Relaxed crystal structures

MgBeS2 (P3m1), relaxed in r2SCAN+rVV10:
{"group": "P3m1", "cell": {"a": 3.609, "c": 5.914}, "sites": [["Mg", "1a", 0, 0, 0], ["Be", "1b", "1/3", "2/3", 0.4625], ["S", "1b", "1/3", "2/3", 0.8018], ["S", "1c", "2/3", "1/3", 0.3256]]}

MgBeS2 (Pnma), relaxed in r2SCAN+rVV10:
{"group": "Pnma", "cell": {"a": 5.897, "b": 3.52, "c": 13.105}, "sites": [["Mg", "4c", 0.7883, 0.25, 0.0726], ["Be", "4c", 0.3127, 0.75, 0.1709], ["S", "4c", 0.2151, 0.25, 0.0802], ["S", "4c", 0.6613, 0.75, 0.1876]]}

MgBeS2 (Pmn21), relaxed in r2SCAN+rVV10:
{"group": "Pmn2_1", "cell": {"a": 3.539, "b": 71.378, "c": 5.051}, "sites": [["Mg", "2a", 0.5, 0.0131, 0.0035], ["S", "2a", 0.5, 0.0131, 0.5035], ["Mg", "2a", 0, 0.0392, 0.5035], ["S", "2a", 0, 0.0393, 0.0035], ["Mg", "2a", 0.5, 0.0654, 0.0035], ["S", "2a", 0.5, 0.0654, 0.5035], ["Mg", "2a", 0, 0.0915, 0.5036], ["S", "2a", 0, 0.0916, 0.0036], ["Mg", "2a", 0.5, 0.1178, 0.0037], ["S", "2a", 0.5, 0.1177, 0.5037], ["Mg", "2a", 0, 0.1438, 0.5038], ["S", "2a", 0, 0.144, 0.0038], ["Mg", "2a", 0.5, 0.1703, 0.0039], ["S", "2a", 0.5, 0.1699, 0.5038], ["Mg", "2a", 0, 0.1958, 0.5039], ["S", "2a", 0, 0.1965, 0.0039], ["Mg", "2a", 0.5, 0.2232, 0.0023], ["S", "2a", 0.5, 0.222, 0.5037], ["Mg", "2a", 0, 0.2472, 0.5], ["S", "2a", 0, 0.2485, 0.0135], ["Be", "2a", 0, 0.2753, 0.8514], ["S", "2a", 0.5, 0.2749, 0.5923], ["Be", "2a", 0.5, 0.2983, 0.3431], ["S", "2a", 0, 0.2985, 0.1], ["Be", "2a", 0, 0.3221, 0.843], ["S", "2a", 0.5, 0.3221, 0.597], ["Be", "2a", 0.5, 0.3458, 0.3442], ["S", "2a", 0, 0.3458, 0.0972], ["Be", "2a", 0, 0.3696, 0.844], ["S", "2a", 0.5, 0.3696, 0.5972], ["Be", "2a", 0.5, 0.3933, 0.3441], ["S", "2a", 0, 0.3933, 0.0973], ["Be", "2a", 0, 0.417, 0.8441], ["S", "2a", 0.5, 0.417, 0.5973], ["Be", "2a", 0.5, 0.4407, 0.3441], ["S", "2a", 0, 0.4407, 0.0973], ["Be", "2a", 0, 0.4644, 0.8442], ["S", "2a", 0.5, 0.4644, 0.5973], ["Be", "2a", 0.5, 0.4881, 0.3442], ["S", "2a", 0, 0.4881, 0.0973]]}

MgBeS2 (P3m1), relaxed in r2SCAN+rVV10:
{"group": "P3m1", "cell": {"a": 3.555, "c": 116.499}, "sites": [["S", "1a", 0, 0, 0], ["Mg", "1c", "2/3", "1/3", 0.0153], ["S", "1b", "1/3", "2/3", 0.0274], ["Mg", "1a", 0, 0, 0.0412], ["S", "1c", "2/3", "1/3", 0.0538], ["Mg", "1b", "1/3", "2/3", 0.0673], ["S", "1a", 0, 0, 0.08], ["Mg", "1c", "2/3", "1/3", 0.0935], ["S", "1b", "1/3", "2/3", 0.1062], ["Mg", "1a", 0, 0, 0.1196], ["S", "1c", "2/3", "1/3", 0.1323], ["Mg", "1b", "1/3", "2/3", 0.1457], ["S", "1a", 0, 0, 0.1585], ["Mg", "1c", "2/3", "1/3", 0.1719], ["S", "1b", "1/3", "2/3", 0.1846], ["Mg", "1a", 0, 0, 0.198], ["S", "1c", "2/3", "1/3", 0.2108], ["Mg", "1b", "1/3", "2/3", 0.2242], ["S", "1a", 0, 0, 0.2369], ["Mg", "1c", "2/3", "1/3", 0.2503], ["S", "1b", "1/3", "2/3", 0.263], ["Mg", "1a", 0, 0, 0.2765], ["S", "1c", "2/3", "1/3", 0.2892], ["Mg", "1b", "1/3", "2/3", 0.3026], ["S", "1a", 0, 0, 0.3153], ["Mg", "1c", "2/3", "1/3", 0.3287], ["S", "1b", "1/3", "2/3", 0.3415], ["Mg", "1a", 0, 0, 0.3549], ["S", "1c", "2/3", "1/3", 0.3676], ["Mg", "1b", "1/3", "2/3", 0.381], ["S", "1a", 0, 0, 0.3938], ["Mg", "1c", "2/3", "1/3", 0.4072], ["S", "1b", "1/3", "2/3", 0.4199], ["Mg", "1a", 0, 0, 0.4333], ["S", "1c", "2/3", "1/3", 0.446], ["Mg", "1b", "1/3", "2/3", 0.4595], ["S", "1a", 0, 0, 0.4722], ["Mg", "1c", "2/3", "1/3", 0.4856], ["S", "1b", "1/3", "2/3", 0.4984], ["Mg", "1a", 0, 0, 0.512], ["S", "1c", "2/3", "1/3", 0.5242], ["Be", "1c", "2/3", "1/3", 0.5419], ["S", "1b", "1/3", "2/3", 0.5478], ["Be", "1b", "1/3", "2/3", 0.5657], ["S", "1a", 0, 0, 0.5716], ["Be", "1a", 0, 0, 0.5895], ["S", "1c", "2/3", "1/3", 0.5954], ["Be", "1c", "2/3", "1/3", 0.6133], ["S", "1b", "1/3", "2/3", 0.6191], ["Be", "1b", "1/3", "2/3", 0.637], ["S", "1a", 0, 0, 0.6429], ["Be", "1a", 0, 0, 0.6608], ["S", "1c", "2/3", "1/3", 0.6667], ["Be", "1c", "2/3", "1/3", 0.6846], ["S", "1b", "1/3", "2/3", 0.6904], ["Be", "1b", "1/3", "2/3", 0.7084], ["S", "1a", 0, 0, 0.7142], ["Be", "1a", 0, 0, 0.7321], ["S", "1c", "2/3", "1/3", 0.738], ["Be", "1c", "2/3", "1/3", 0.7559], ["S", "1b", "1/3", "2/3", 0.7617], ["Be", "1b", "1/3", "2/3", 0.7797], ["S", "1a", 0, 0, 0.7855], ["Be", "1a", 0, 0, 0.8034], ["S", "1c", "2/3", "1/3", 0.8093], ["Be", "1c", "2/3", "1/3", 0.8272], ["S", "1b", "1/3", "2/3", 0.833], ["Be", "1b", "1/3", "2/3", 0.851], ["S", "1a", 0, 0, 0.8568], ["Be", "1a", 0, 0, 0.8747], ["S", "1c", "2/3", "1/3", 0.8806], ["Be", "1c", "2/3", "1/3", 0.8985], ["S", "1b", "1/3", "2/3", 0.9043], ["Be", "1b", "1/3", "2/3", 0.9222], ["S", "1a", 0, 0, 0.9281], ["Be", "1a", 0, 0, 0.946], ["S", "1c", "2/3", "1/3", 0.9519], ["Be", "1c", "2/3", "1/3", 0.9697], ["S", "1b", "1/3", "2/3", 0.9756], ["Be", "1b", "1/3", "2/3", 0.9931]]}

MgBeS2 (Pmn21), relaxed in r2SCAN+rVV10:
{"group": "Pmn2_1", "cell": {"a": 3.56, "b": 59.698, "c": 5.493}, "sites": [["Mg", "2a", 0, 0.0152, 0.4949], ["S", "2a", 0, 0.0153, -0.005], ["Mg", "2a", 0.5, 0.0458, -0.0051], ["S", "2a", 0.5, 0.0458, 0.4949], ["Mg", "2a", 0, 0.0763, 0.4948], ["S", "2a", 0, 0.0764, -0.0051], ["Mg", "2a", 0.5, 0.107, -0.0052], ["S", "2a", 0.5, 0.1068, 0.4947], ["Mg", "2a", 0, 0.1372, 0.4951], ["S", "2a", 0, 0.1375, -0.0056], ["Mg", "2a", 0.5, 0.1683, -0.0036], ["S", "2a", 0.5, 0.1678, 0.4937], ["Mg", "2a", 0, 0.1978, 0.5], ["S", "2a", 0, 0.1987, -0.0077], ["Mg", "2a", 0.5, 0.2302, 0.0093], ["S", "2a", 0.5, 0.2286, 0.4882], ["Mg", "2a", 0, 0.2565, 0.5307], ["S", "2a", 0, 0.2589, -0.0174], ["Be", "2a", 0, 0.2934, 0.0657], ["S", "2a", 0, 0.2959, 0.4427], ["Be", "2a", 0.5, 0.3114, 0.5682], ["S", "2a", 0.5, 0.3097, 0.9445], ["Be", "2a", 0.5, 0.3432, 0.0663], ["S", "2a", 0.5, 0.3445, 0.4451], ["Be", "2a", 0, 0.3604, 0.5668], ["S", "2a", 0, 0.3594, 0.9453], ["Be", "2a", 0, 0.3928, 0.0667], ["S", "2a", 0, 0.3936, 0.4453], ["Be", "2a", 0.5, 0.4096, 0.5668], ["S", "2a", 0.5, 0.4089, 0.9454], ["Be", "2a", 0.5, 0.4423, 0.0668], ["S", "2a", 0.5, 0.4429, 0.4454], ["Be", "2a", 0, 0.459, 0.5668], ["S", "2a", 0, 0.4583, 0.9454], ["Be", "2a", 0, 0.4917, 0.0668], ["S", "2a", 0, 0.4923, 0.4454]]}

MgBeS2 (P41212), relaxed in r2SCAN+rVV10:
{"group": "P4_12_12", "cell": {"a": 6.247, "c": 7.643}, "sites": [["Mg", "4a", 0.8266, 0.8266, 0], ["Be", "4a", 0.1769, 0.1769, 0], ["S", "8b", 0.3359, 0.2829, 0.7737]]}

MgBeS2 (Pmn21), relaxed in r2SCAN+rVV10:
{"group": "Pmn2_1", "cell": {"a": 3.533, "b": 14.364, "c": 5.102}, "sites": [["Mg", "2a", 0.5, 0.0705, 0.002], ["S", "2a", 0.5, 0.0616, 0.5041], ["Mg", "2a", 0, 0.1866, 0.4995], ["S", "2a", 0, 0.1948, 0.0146], ["Be", "2a", 0, 0.3269, 0.8503], ["S", "2a", 0.5, 0.3248, 0.5919], ["Be", "2a", 0.5, 0.4406, 0.3412], ["S", "2a", 0, 0.4417, 0.0989]]}

MgBeS2 (Pmn21), relaxed in r2SCAN+rVV10:
{"group": "Pmn2_1", "cell": {"a": 3.537, "b": 28.623, "c": 5.069}, "sites": [["Mg", "2a", 0, 0.0335, -0.0018], ["Mg", "2a", 0, 0.165, 0], ["Mg", "2a", 0, 0.7754, 0.0025], ["Mg", "2a", 0, 0.9034, -0.0018], ["Be", "2a", 0, 0.3521, 0.6592], ["Be", "2a", 0, 0.4705, 0.6583], ["Be", "2a", 0, 0.5886, 0.6594], ["Be", "2a", 0, 0.7053, 0.6508], ["S", "2a", 0, 0.032, 0.4982], ["S", "2a", 0, 0.1618, 0.4984], ["S", "2a", 0, 0.2937, 0.4098], ["S", "2a", 0, 0.4114, 0.4055], ["S", "2a", 0, 0.5296, 0.4054], ["S", "2a", 0, 0.6475, 0.4023], ["S", "2a", 0, 0.772, 0.4884], ["S", "2a", 0, 0.9015, 0.4981]]}
